Relaxed structures: CaI2 on WTe2

In the stack, the two sheets are strained by up to about 3% to share a cell.

The stack (Ca7I14Te24W12), relaxed in r2SCAN+rVV10:
57
Lattice="12.0649 0 0 6.0324 10.4485 0 0 0 25.063" pbc="T T F"
Te 5.025 1.739 6.969
Te 11.06 1.742 6.978
Te 8.048 3.481 6.972
Te 14.072 3.483 6.972
Te 5.028 5.227 6.968
Te 11.062 5.225 6.98
Te 8.045 6.967 6.977
Te 14.072 6.97 6.977
Te 11.058 8.704 6.98
Te 17.091 8.708 6.977
Te 8.043 10.445 6.977
Te 14.077 10.447 6.977
W 0 0 8.801
W 3.013 1.742 8.793
W 9.049 1.739 8.799
W 6.033 3.482 8.784
W 12.064 3.483 8.803
W 3.016 5.227 8.79
W 9.05 5.223 8.799
W 6.035 6.967 8.795
W 12.065 6.966 8.807
W 9.048 8.707 8.805
W 15.082 8.708 8.803
W 12.064 10.447 8.796
Te 2.011 0.006 10.627
Te 8.038 0.001 10.626
Te 5.023 1.748 10.608
Te 11.058 1.742 10.63
Te 2.017 3.489 10.616
Te 8.036 3.478 10.615
Te 5.031 5.219 10.605
Te 11.06 5.222 10.632
Te 8.042 6.959 10.626
Te 14.083 6.964 10.626
Te 5.03 8.703 10.628
Te 11.057 8.711 10.631
I 13.231 2.651 14.546
I 8.935 4.157 14.547
I 12.372 7.135 14.537
I 8.067 8.63 14.54
I 15.824 10.122 14.538
I 5.487 1.157 14.556
I 4.612 5.649 14.56
Ca 0.308 0.169 16.29
Ca 8.068 1.662 16.291
Ca 3.755 3.155 16.292
Ca 11.514 4.649 16.29
Ca 7.206 6.141 16.291
Ca 14.959 7.635 16.29
Ca 10.651 9.125 16.29
I 2.895 0.667 18.033
I 10.651 2.16 18.034
I 6.343 3.653 18.033
I 14.098 5.145 18.034
I 9.79 6.639 18.034
I 5.481 8.131 18.033
I 13.237 9.623 18.034
